Relaxed structures: Si0.625Ge0.28125Sn0.09375/Si0.65625Ge0.25Sn0.09375 on Ge(001)

Each layer is strained to the substrate's lattice, and an alloy is one quasirandom cell.

A superlattice of the two layers (Ge22Si66Sn8), relaxed in r2SCAN:
96
Lattice="7.9903 0 0 0 7.9903 0 0 0 33.2351" pbc="T T T"
Si 0.009 4.013 0.712
Si 3.983 4.026 0.739
Ge 0.017 7.965 0.724
Ge 3.975 7.951 0.698
Si 5.988 3.999 2.03
Si 2 4.015 2.067
Si 2.011 7.965 2.111
Si 5.978 7.981 2.055
Si 5.892 1.998 3.316
Si 2.094 2.005 3.355
Ge 6.006 5.986 3.449
Si 1.988 5.978 3.459
Si 4.008 2.002 4.741
Sn 7.974 1.998 4.815
Si 0.027 5.982 4.846
Si 3.972 5.981 4.782
Si 4.02 3.991 6.097
Si 3.995 7.987 6.073
Si 7.966 4.107 6.276
Si 0.004 7.87 6.255
Ge 2.055 3.984 7.532
Si 5.934 4.039 7.525
Ge 5.936 7.935 7.53
Ge 2.057 7.989 7.536
Si 2.089 1.994 8.901
Ge 5.91 2.024 8.877
Si 5.856 5.955 8.925
Ge 2.127 5.984 8.96
Sn 0.025 2.02 10.411
Ge 3.974 2.015 10.374
Si 4.028 5.964 10.385
Sn 7.954 5.959 10.424
Si 3.997 4.031 11.748
Ge 4.005 7.94 11.784
Ge 7.986 0.001 12.025
Si 0.004 3.983 12.032
Si 2.093 4.012 13.201
Si 5.904 3.975 13.188
Si 5.929 0.004 13.27
Si 2.066 7.957 13.263
Si 2.177 2.007 14.495
Si 5.812 2.016 14.529
Si 2.054 5.962 14.609
Ge 5.941 5.955 14.617
Sn 0.012 2.108 15.845
Si 0.036 5.879 15.891
Si 3.979 2.002 16.023
Si 3.965 5.987 16.042
Si 3.962 4.002 17.366
Si 0.04 4.105 17.41
Sn 0.009 7.891 17.433
Si 3.982 7.987 17.384
Ge 5.987 4.026 18.732
Si 2.01 4.029 18.755
Si 5.863 7.983 18.823
Si 2.125 7.978 18.855
Si 2.027 2.026 20.088
Si 5.967 1.997 20.098
Si 5.957 6.014 20.14
Si 2.035 5.984 20.167
Si 3.995 2.046 21.416
Ge 0.005 1.994 21.472
Si 4.02 5.963 21.49
Si 7.967 6.008 21.459
Ge 3.991 0.036 22.789
Si 4.017 3.979 22.766
Si 7.967 4.037 22.818
Si 0.006 7.958 22.85
Ge 2.036 4.061 24.096
Si 1.997 7.935 24.141
Ge 5.948 3.956 24.206
Ge 5.996 0.056 24.258
Ge 2.141 6.013 25.546
Ge 5.863 5.982 25.591
Sn 2.003 1.996 25.669
Si 5.969 2.031 25.701
Sn 0.018 5.899 27.01
Si 7.868 2.117 27.087
Si 3.994 6.002 27.092
Si 4.099 1.991 27.168
Si 3.987 4.009 28.449
Si 4.021 7.976 28.502
Sn 7.965 0.102 28.614
Si 0.005 3.902 28.57
Si 2.027 3.964 29.842
Ge 5.96 3.998 29.887
Si 2.144 0.015 29.958
Si 5.844 7.98 30.016
Si 2.083 2.019 31.244
Si 2.017 5.959 31.209
Si 5.911 1.999 31.285
Si 5.97 5.984 31.291
Ge 0.014 2.018 32.553
Si 3.975 5.935 32.579
Si 0.015 5.966 32.568
Si 3.983 2.046 32.659
